Relaxed structures: In0.5625Ga0.4375P/In0.5Ga0.5As on In0.5Ga0.5As(110)

Each layer is strained to the substrate's lattice, and an alloy is one quasirandom cell.

Bulk In0.5625Ga0.4375P, strained in its (110) plane (7 Ga, 9 In and 16 P atoms), relaxed in r2SCAN+rVV10:
32
Lattice="8.3 0 0 0 11.738 0 0 0 7.8971" pbc="T T T"
In 8.254 0.04 0.947
P 2.185 4.421 0.887
In 8.265 5.797 0.946
P 6.208 10.196 0.885
In 4.179 0.015 0.954
P 6.115 4.31 0.987
Ga 4.187 5.785 0.953
P 2.073 10.319 0.991
P 8.181 1.606 2.961
In 2.124 2.929 2.975
Ga 6.166 2.933 2.98
P 4.156 7.125 2.962
P 0.01 7.33 2.971
In 6.176 8.741 2.984
In 2.138 8.755 2.987
P 4.262 1.461 3.053
P 6.127 4.335 4.936
P 2.192 10.415 4.938
Ga 4.188 0.044 4.977
In 8.266 0.039 4.973
P 2.177 4.446 5.033
Ga 4.188 5.79 4.968
In 8.267 5.792 4.97
P 6.111 10.291 5.04
P 4.152 1.572 6.827
P 0.004 1.717 6.907
Ga 6.174 2.948 6.893
Ga 2.133 2.974 6.892
P 4.258 7.239 6.907
P 8.187 7.445 6.892
In 2.124 8.76 6.889
Ga 6.172 8.763 6.89

A superlattice of the two layers (32 As, 30 Ga, 34 In and 32 P atoms), relaxed in r2SCAN:
128
Lattice="8.3 0 0 0 11.738 0 0 0 32.3852" pbc="T T T"
P 2.083 10.231 0.897
P 6.214 10.164 0.892
In 8.262 11.695 0.937
P 6.115 4.319 0.986
P 2.178 4.47 0.977
Ga 4.176 5.794 1
In 8.266 5.806 0.966
In 4.181 11.683 0.956
P 8.191 1.576 2.919
In 2.141 8.723 2.945
P 4.259 1.433 3.032
In 2.125 2.904 2.994
Ga 6.169 2.909 2.957
P 4.166 7.114 2.996
P 0.007 7.318 2.997
In 6.18 8.716 2.992
P 6.13 4.301 4.926
P 2.195 10.394 4.895
Ga 4.191 0.025 4.97
In 8.272 0.023 4.95
Ga 4.193 5.762 4.977
In 8.27 5.76 4.98
P 6.116 10.279 5.036
P 2.181 4.416 5.051
P 4.156 1.541 6.836
P 0.006 1.686 6.897
Ga 2.135 2.942 6.902
Ga 6.177 2.921 6.885
P 4.262 7.221 6.899
P 8.189 7.422 6.896
In 2.125 8.742 6.856
Ga 6.175 8.746 6.888
In 8.257 0.013 8.84
P 2.188 4.397 8.786
Ga 4.189 5.762 8.83
In 8.269 5.774 8.848
P 6.211 10.168 8.792
P 6.117 4.29 8.866
P 2.076 10.289 8.866
In 4.182 11.727 8.872
P 8.185 1.591 10.848
P 4.159 7.09 10.831
In 2.126 2.911 10.875
Ga 6.17 2.914 10.856
P 0.015 7.285 10.891
In 2.14 8.719 10.862
In 6.184 8.704 10.889
P 4.265 1.445 10.976
P 6.126 4.29 12.821
Ga 4.19 5.752 12.826
P 2.192 10.413 12.785
Ga 4.192 0.019 12.905
In 8.275 0.016 12.852
In 8.272 5.751 12.905
P 6.125 10.293 12.923
P 2.187 4.394 12.957
P 4.257 7.32 14.647
Ga 6.182 2.849 14.738
In 2.126 8.781 14.733
P 4.163 1.455 14.841
P 0.004 1.642 14.815
Ga 2.132 2.875 14.793
P 8.19 7.484 14.775
Ga 6.167 8.788 14.768
As 6.218 4.278 16.736
As 2.076 4.357 16.743
Ga 4.181 0.02 16.78
In 8.261 0.035 16.805
In 4.187 5.905 16.774
In 8.256 5.914 16.768
As 6.113 10.21 16.814
As 2.176 10.357 16.816
As 4.157 1.277 18.913
In 2.114 2.911 18.92
As 8.193 7.467 18.874
Ga 6.184 8.88 18.922
As 8.298 1.384 19.05
In 6.19 2.908 18.97
As 4.249 7.359 18.982
In 2.102 8.886 18.978
As 2.182 4.553 20.955
Ga 4.187 5.961 21.01
In 8.264 5.956 21.001
As 6.217 10.282 20.982
Ga 4.179 11.703 21.007
Ga 8.255 11.715 21.039
As 6.116 4.44 21.103
As 2.068 10.4 21.117
As 4.247 1.383 23.036
As 8.189 1.497 22.959
In 2.106 2.917 22.996
Ga 6.178 2.906 23.028
As 4.148 7.463 22.965
As 0.002 7.581 23.045
Ga 2.11 8.889 23.042
Ga 6.19 8.872 23.023
As 6.217 4.298 25.047
As 2.178 10.295 25.041
As 2.066 4.419 25.124
In 4.181 5.937 25.122
In 8.252 5.939 25.078
As 6.117 10.19 25.121
Ga 4.185 11.695 25.067
In 8.264 11.711 25.099
As 4.151 1.256 27.167
In 2.116 2.897 27.239
As 8.187 7.491 27.173
Ga 6.18 8.876 27.232
As 0.002 1.363 27.321
In 6.187 2.894 27.272
As 4.254 7.366 27.343
In 2.107 8.884 27.257
As 2.181 4.572 29.244
In 8.266 5.964 29.273
As 6.212 10.269 29.291
Ga 4.179 11.702 29.264
Ga 8.256 11.717 29.333
As 6.127 4.448 29.404
Ga 4.191 5.965 29.369
As 2.075 10.376 29.425
As 4.244 1.473 31.207
As 8.19 1.544 31.235
In 2.104 2.981 31.305
Ga 6.198 8.828 31.328
Ga 6.174 2.979 31.376
As 4.158 7.366 31.408
As 0.003 7.521 31.356
Ga 2.11 8.851 31.372
